Relaxed structures from a DFT study of interstitial H in amorphous In-Ga-Zn oxide (In:Ga:Zn = 1:3:2)

They can include metastable forms and reference structures, such as a clean host or a free molecule. Learned potentials proposed many of the starting structures, and made any amorphous part.

A periodic cell (Ga36HIn12O96Zn24, charge -1), relaxed in r2SCAN:
169
Lattice="12.9185 0 0 0 12.9185 0 0 0 12.9185" pbc="T T T"
O 7.836 2.164 0.088
O 2.422 2.265 0.06
Ga 10.445 4.867 0.206
O 10.709 11.823 0.257
O 2.088 5.186 0.389
Zn 4.796 8.825 0.478
O 7.081 12.169 0.643
O 4.66 10.873 0.659
Zn 6.014 1.747 0.798
H 8.51 2.09 0.8
Zn 7.455 6.125 0.828
Ga 11.13 1.747 0.874
O 1.311 7.909 0.889
O 11.433 3.569 1.128
O 11.47 8.167 1.235
O 0.593 10.798 1.163
In 2.655 11.332 1.183
O 5.473 5.504 1.373
O 9.267 5.537 1.407
O 8.566 9.78 1.422
In 8.95 12.092 1.35
O 12.565 0.754 1.492
Ga 12.095 11.898 1.464
Zn 1.446 1.621 1.699
O 9.689 1.224 1.894
Ga 5.407 3.721 1.876
Ga 5.74 11.982 1.867
Ga 12.912 7.396 2.075
O 2.544 0.153 2.333
O 4.792 8.356 2.349
Zn 10.241 9.218 2.297
O 7.306 7.252 2.376
In 2.166 4.819 2.454
O 5.989 0.759 2.616
O 0.913 3.174 2.717
O 0.048 5.697 2.74
Zn 6.975 9.104 2.729
Ga 12.199 3.995 2.787
Ga 5.356 6.675 2.793
O 3.779 3.479 2.852
O 11.423 10.82 2.901
O 2.594 10.207 2.969
Zn 8.993 6.467 3.134
Zn 2.901 8.249 3.228
O 5.941 10.738 3.199
O 3.226 6.308 3.422
Zn 0.617 10.29 3.449
O 8.709 11.778 3.401
O 6.589 3.697 3.473
O 0.58 8.354 3.537
Zn 9.953 1.794 3.812
O 9.958 8.054 3.807
Ga 6.657 1.881 3.923
O 10.974 3.55 4.078
Ga 2.393 12.747 4.142
Zn 4.215 10.368 4.183
Ga 10.319 11.604 4.204
Ga 3.69 2.685 4.489
O 5.874 6.325 4.521
O 11.083 0.281 4.579
Zn 7.264 11.218 4.555
O 0.778 11.916 4.599
O 8.263 1.691 4.746
O 8.771 5.361 4.76
O 2.292 1.514 4.873
Ga 6.968 4.87 4.93
O 7.385 9.174 4.856
O 3.886 12.076 4.896
O 3.907 8.682 5.032
Zn 12.911 7.369 5.051
O 5.279 1.929 5.224
Ga 9.161 8.798 5.263
Ga 10.413 4.768 5.424
Zn 3.275 5.736 5.36
Ga 12.565 0.015 5.638
O 9.942 10.492 5.62
O 3.104 3.881 5.747
O 11.678 6.083 5.873
In 5.777 8.052 5.875
O 1.537 6.633 6.093
O 6.747 12.234 6.064
Zn 4.792 0.125 6.223
O 12.636 8.915 6.332
Zn 8.01 0.828 6.451
O 6.282 4.307 6.524
O 12.727 1.551 6.554
In 1.836 2.424 6.764
O 4.216 6.693 6.805
In 2.746 8.189 6.805
O 9.44 7.965 6.858
O 10.341 3.894 7.049
O 2.326 10.243 7.006
O 9.735 0.316 7.149
Ga 5.442 2.778 7.126
Zn 0.326 5.535 7.18
O 6.92 6.946 7.225
Ga 0.55 10.201 7.338
O 12.438 11.789 7.298
O 3.871 1.599 7.353
O 5.506 9.648 7.357
In 10.826 1.985 7.627
In 11.384 7.867 7.614
Ga 6.44 11.212 7.594
In 10.141 11.26 7.589
O 6.84 1.684 7.796
O 0.812 3.856 7.84
In 5.481 5.76 8.141
O 4.906 12.214 8.147
Ga 8.282 7.536 8.236
O 8.11 10.982 8.308
O 4.83 3.841 8.625
Zn 10.578 5.055 8.627
O 10.706 9.548 8.649
In 3.888 10.373 8.638
O 12.219 6.35 8.698
Zn 0.164 0.088 8.798
O 1.621 1.409 8.772
Ga 3.404 0.616 8.874
O 3.071 8.434 8.941
O 0.375 9.473 9.097
O 9.164 6.185 9.163
O 11.974 1.606 9.377
O 9.319 2.191 9.395
Ga 0.42 2.969 9.412
O 2.62 11.905 9.443
Ga 7.586 1.59 9.477
O 7.746 8.362 9.79
O 11.645 4.035 9.91
O 5.504 6.756 10.023
Ga 11.738 10.187 10.04
O 10.302 11.672 9.996
Ga 1.657 8.499 10.073
Ga 8.481 11.424 10.06
Ga 4.899 3.157 10.295
O 7.33 12.876 10.313
O 3.942 1.556 10.397
O 5.248 10.204 10.382
Ga 6.02 8.502 10.456
O 12.797 11.807 10.49
Ga 10.572 2.715 10.644
O 6.721 2.863 10.573
Zn 12.777 5.595 10.607
O 1.164 3.947 10.782
Zn 8.286 6.621 10.818
Ga 1.655 11.469 10.93
O 1.246 6.972 10.993
Zn 11.183 12.653 11.415
O 4.162 4.247 11.543
O 1.875 9.74 11.48
O 11.818 9.15 11.569
O 7.95 10.631 11.584
O 9.567 3.962 11.74
In 6.033 11.725 11.741
Zn 5.106 5.976 11.828
Ga 7.756 3.646 11.899
O 11.023 1.536 11.98
O 7.151 5.401 11.965
Ga 3.4 0.995 12.117
Ga 2.417 3.861 12.078
O 11.577 6.024 12.211
O 9.178 7.726 12.214
O 2.294 12.46 12.309
O 3.914 7.422 12.386
Ga 10.98 7.742 12.406
O 6.44 8.409 12.356
O 5.04 0.474 12.647
Ga 2.212 6.888 12.582
Ga 8.11 9.162 12.647
Zn 0.418 9.361 12.8

A periodic cell (Ga36HIn12O96Zn24, charge -1), relaxed in HSE06:
169
Lattice="12.9185 0 0 0 12.9185 0 0 0 12.9185" pbc="T T T"
O 2.434 2.254 0.041
O 7.817 2.194 0.11
Ga 10.442 4.864 0.204
O 10.705 11.837 0.272
O 2.103 5.177 0.388
Zn 4.795 8.817 0.479
O 7.089 12.139 0.641
O 4.643 10.88 0.685
Zn 5.996 1.736 0.806
H 8.5 2.104 0.802
Zn 7.455 6.091 0.835
Ga 11.124 1.743 0.863
O 1.294 7.892 0.874
O 11.417 3.563 1.127
O 0.597 10.81 1.15
O 11.467 8.158 1.232
In 2.65 11.343 1.199
O 5.505 5.498 1.409
O 9.27 5.54 1.403
O 8.583 9.78 1.408
In 8.95 12.1 1.356
O 12.557 0.755 1.481
Ga 12.1 11.9 1.465
Zn 1.442 1.623 1.682
O 9.684 1.22 1.881
Ga 5.39 3.72 1.899
Ga 5.751 11.959 1.865
Ga 12.909 7.391 2.074
O 2.523 0.151 2.344
O 4.77 8.333 2.344
Zn 10.26 9.222 2.298
O 7.319 7.272 2.363
In 2.155 4.822 2.451
O 5.997 0.731 2.618
O 0.911 3.179 2.701
O 0.033 5.687 2.711
Zn 7.054 9.128 2.742
Ga 12.197 3.989 2.777
Ga 5.428 6.701 2.792
O 3.765 3.494 2.879
O 11.433 10.827 2.901
O 2.588 10.193 2.964
Zn 8.997 6.465 3.138
Zn 2.921 8.232 3.24
O 5.955 10.723 3.199
O 8.725 11.752 3.392
O 6.587 3.689 3.486
O 3.156 6.295 3.462
O 0.545 8.35 3.538
Zn 0.626 10.283 3.457
Zn 9.946 1.786 3.805
O 9.931 8.07 3.807
Ga 6.643 1.873 3.918
O 10.976 3.541 4.068
Zn 4.211 10.371 4.169
Ga 10.328 11.596 4.205
Ga 2.387 12.758 4.152
Ga 3.68 2.697 4.51
O 5.906 6.341 4.519
O 11.082 0.27 4.587
Zn 7.269 11.224 4.557
O 0.778 11.922 4.605
O 8.251 1.663 4.729
O 8.778 5.342 4.754
O 2.293 1.517 4.892
Ga 6.971 4.867 4.931
O 7.394 9.179 4.875
O 3.875 12.075 4.895
O 3.923 8.691 5.048
Zn 12.915 7.379 5.074
O 5.271 1.931 5.221
Ga 9.166 8.803 5.281
Ga 10.422 4.752 5.419
Zn 3.225 5.737 5.382
Ga 12.563 0.013 5.644
O 9.942 10.498 5.626
O 3.085 3.877 5.769
O 11.685 6.06 5.858
In 5.779 8.056 5.876
O 1.528 6.668 6.147
O 6.748 12.231 6.069
Zn 4.791 0.127 6.216
O 12.605 8.926 6.339
Zn 8.015 0.829 6.45
O 6.278 4.307 6.518
O 12.727 1.545 6.56
In 1.832 2.424 6.774
O 4.218 6.693 6.803
In 2.772 8.197 6.82
O 9.447 7.963 6.872
O 10.347 3.877 7.042
O 2.316 10.229 7.021
Ga 5.451 2.779 7.13
O 9.745 0.322 7.159
Zn 0.302 5.534 7.187
O 6.911 6.949 7.221
Ga 0.542 10.193 7.343
O 12.445 11.788 7.298
O 3.882 1.606 7.357
O 5.508 9.65 7.367
In 10.837 1.983 7.63
In 11.382 7.888 7.633
Ga 6.44 11.212 7.596
In 10.14 11.27 7.587
O 6.85 1.692 7.797
O 0.81 3.855 7.842
In 5.478 5.765 8.129
O 4.903 12.211 8.14
Ga 8.276 7.516 8.232
O 8.113 11.004 8.306
O 4.857 3.851 8.627
Zn 10.556 5.045 8.624
O 10.717 9.574 8.643
In 3.892 10.382 8.642
O 12.179 6.354 8.694
Zn 0.169 0.092 8.796
O 1.628 1.409 8.759
Ga 3.407 0.618 8.868
O 3.076 8.455 8.947
O 0.369 9.458 9.096
O 9.125 6.155 9.158
O 11.983 1.613 9.37
O 9.324 2.193 9.398
Ga 0.417 2.975 9.411
O 2.631 11.909 9.449
Ga 7.593 1.596 9.476
O 7.748 8.362 9.774
O 11.638 4.033 9.908
O 5.508 6.78 9.996
Ga 11.744 10.191 10.043
O 10.309 11.671 10.006
Ga 1.659 8.499 10.071
Ga 8.491 11.434 10.055
Ga 4.902 3.153 10.288
O 7.345 12.883 10.311
O 3.941 1.559 10.388
Ga 6.032 8.521 10.445
O 5.26 10.222 10.379
O 12.808 11.806 10.488
Ga 10.57 2.718 10.644
O 6.721 2.857 10.573
Zn 12.769 5.595 10.609
O 1.156 3.938 10.788
Zn 8.279 6.632 10.818
Ga 1.663 11.47 10.931
O 1.254 6.968 10.984
Zn 11.189 12.649 11.422
O 4.154 4.249 11.519
O 1.867 9.741 11.469
O 11.815 9.151 11.569
O 7.948 10.629 11.565
O 9.562 3.952 11.747
In 6.054 11.734 11.729
Zn 5.093 5.984 11.775
Ga 7.752 3.648 11.892
O 11.023 1.537 11.972
O 7.145 5.399 11.957
Ga 3.412 0.983 12.105
Ga 2.419 3.854 12.073
O 11.556 6.027 12.202
O 9.178 7.743 12.201
O 6.438 8.431 12.343
O 2.31 12.45 12.309
O 3.908 7.412 12.384
Ga 10.976 7.746 12.407
O 5.056 0.464 12.614
Ga 2.209 6.878 12.579
Ga 8.109 9.17 12.638
Zn 0.424 9.36 12.798
